Relaxed surfaces of Cu3Ag (Pm-3m)

Miller indices refer to the conventional cell with roughly a = 3.8 Å. A slab's termination, or an adsorbate's site, needn't be the most stable one. Unless it was free, the lattice is the bulk crystal's, which may come from another functional.

A (111) slab (7 Ag and 21 Cu atoms), relaxed in r2SCAN:
28
Lattice="5.2702 0 0 2.6351 4.5641 0 0 0 27.3093" pbc="T T F"
Ag 0 0 7.11
Cu 2.635 0.05 7.299
Cu 1.361 2.257 7.299
Cu 3.909 2.257 7.299
Cu 1.296 0.748 9.363
Cu 3.974 0.748 9.363
Ag 5.27 3.043 9.386
Cu 2.635 3.068 9.363
Ag 2.635 1.521 11.495
Cu 5.27 1.517 11.512
Cu 3.949 3.806 11.512
Cu 6.592 3.806 11.512
Ag 0 0 13.655
Cu 2.635 0 13.655
Cu 1.318 2.282 13.655
Cu 3.953 2.282 13.655
Cu 1.314 0.758 15.798
Cu 3.956 0.758 15.798
Cu 2.635 3.047 15.798
Ag 5.27 3.043 15.815
Ag 2.635 1.521 17.923
Cu 5.27 1.496 17.947
Cu 3.931 3.816 17.947
Cu 6.609 3.816 17.947
Cu 3.996 2.307 20.01
Cu 6.544 2.307 20.01
Cu 5.27 4.514 20.01
Ag 0 0 20.199

A (100) slab (4 Ag and 12 Cu atoms), relaxed in r2SCAN with the first 8 atoms held:
16
Lattice="3.7266 0 0 0 3.7266 0 0 0 27.443" pbc="T T F"
Ag 0 0 10.927
Cu 1.863 1.863 10.927
Cu 1.863 0 12.79
Cu 0 1.863 12.79
Ag 0 0 14.653
Cu 1.863 1.863 14.653
Cu 1.863 0 16.516
Cu 0 1.863 16.516
Ag 0 0 7.128
Cu 1.863 1.863 7.428
Cu 1.863 0 9.063
Cu 0 1.863 9.063
Ag 0 0 18.375
Cu 1.863 1.863 18.402
Cu 1.863 0 20.189
Cu 0 1.863 20.189

A (110) slab (12 Ag and 36 Cu atoms), relaxed in r2SCAN:
48
Lattice="5.2702 0 0 0 7.4532 0 0 0 30.2106" pbc="T T F"
Cu 1.393 5.59 7.48
Cu 3.877 5.59 7.48
Ag 0 0.159 8.382
Ag 0 3.567 8.382
Cu 2.635 3.731 8.585
Cu 2.635 7.448 8.585
Cu 1.337 1.863 9.836
Cu 3.933 1.863 9.836
Cu 1.261 5.59 9.875
Cu 4.009 5.59 9.875
Cu 0 0.03 11.115
Cu 0 3.696 11.115
Ag 2.635 3.733 11.184
Ag 2.635 7.446 11.184
Cu 1.317 1.863 12.471
Cu 3.953 1.863 12.471
Cu 1.303 5.59 12.466
Cu 3.968 5.59 12.466
Ag 0 0.004 13.775
Ag 0 3.723 13.775
Cu 2.635 3.733 13.803
Cu 2.635 7.447 13.803
Cu 1.322 1.863 15.106
Cu 3.949 1.863 15.106
Cu 1.314 5.59 15.105
Cu 3.957 5.59 15.105
Cu 0 0.006 16.407
Cu 0 3.72 16.407
Ag 2.635 3.73 16.436
Ag 2.635 7.449 16.436
Cu 1.333 1.863 17.745
Cu 3.938 1.863 17.745
Cu 1.318 5.59 17.739
Cu 3.952 5.59 17.739
Ag 0 0.007 19.026
Ag 0 3.72 19.026
Cu 2.635 3.757 19.096
Cu 2.635 7.423 19.096
Cu 1.374 1.863 20.335
Cu 3.896 1.863 20.335
Cu 1.298 5.59 20.374
Cu 3.972 5.59 20.374
Cu 0 0.005 21.625
Cu 0 3.722 21.625
Ag 2.635 3.886 21.829
Ag 2.635 7.294 21.829
Cu 1.242 1.863 22.731
Cu 4.028 1.863 22.731

A (221) slab (18 Ag and 54 Cu atoms), relaxed in r2SCAN:
72
Lattice="5.2702 0 0 0 15.8106 0 0 0 25.5798" pbc="T T F"
Cu 1.22 1.2 7.424
Cu 4.05 1.2 7.424
Ag 2.635 14.843 7.737
Ag 0 7.146 7.81
Cu 0 14.892 7.92
Cu 2.635 7.027 8.005
Cu 1.258 4.924 8.534
Cu 4.012 4.924 8.534
Cu 1.358 12.706 8.565
Cu 3.912 12.706 8.565
Ag 2.635 2.734 8.938
Ag 0 10.493 8.915
Cu 0 2.755 8.983
Cu 2.635 10.592 9.127
Cu 1.357 0.433 9.713
Cu 3.913 0.433 9.713
Cu 1.326 8.389 9.697
Cu 3.944 8.389 9.697
Cu 0 6.241 10.332
Cu 2.635 14.063 10.317
Ag 2.635 6.177 10.393
Ag 0 14.049 10.352
Cu 1.316 3.955 10.909
Cu 3.954 3.955 10.909
Cu 1.293 11.813 10.941
Cu 3.977 11.813 10.941
Ag 0 1.756 11.504
Cu 2.635 1.785 11.493
Cu 0 9.643 11.534
Ag 2.635 9.64 11.587
Cu 1.308 7.477 12.223
Cu 3.962 7.477 12.223
Cu 1.321 15.387 12.167
Cu 3.949 15.387 12.167
Ag 0 5.27 12.79
Cu 2.635 5.27 12.79
Cu 0 13.175 12.79
Ag 2.635 13.175 12.79
Cu 1.308 3.063 13.357
Cu 3.962 3.063 13.357
Cu 1.321 10.964 13.413
Cu 3.949 10.964 13.413
Cu 0 0.897 14.046
Ag 2.635 0.901 13.993
Ag 0 8.784 14.076
Cu 2.635 8.756 14.086
Cu 1.293 14.538 14.639
Cu 3.977 14.538 14.639
Cu 1.316 6.585 14.67
Cu 3.954 6.585 14.67
Cu 0 4.299 15.248
Ag 2.635 4.364 15.187
Ag 0 12.302 15.227
Cu 2.635 12.288 15.263
Cu 1.326 2.151 15.882
Cu 3.944 2.151 15.882
Cu 1.357 10.108 15.867
Cu 3.913 10.108 15.867
Cu 2.635 15.759 16.453
Cu 0 7.785 16.597
Ag 2.635 7.806 16.642
Ag 0 0.048 16.664
Cu 1.258 5.616 17.046
Cu 4.012 5.616 17.046
Cu 1.358 13.645 17.015
Cu 3.912 13.645 17.015
Cu 2.635 3.513 17.574
Cu 0 11.459 17.66
Ag 0 3.394 17.77
Ag 2.635 11.508 17.843
Cu 1.22 9.34 18.155
Cu 4.05 9.34 18.155
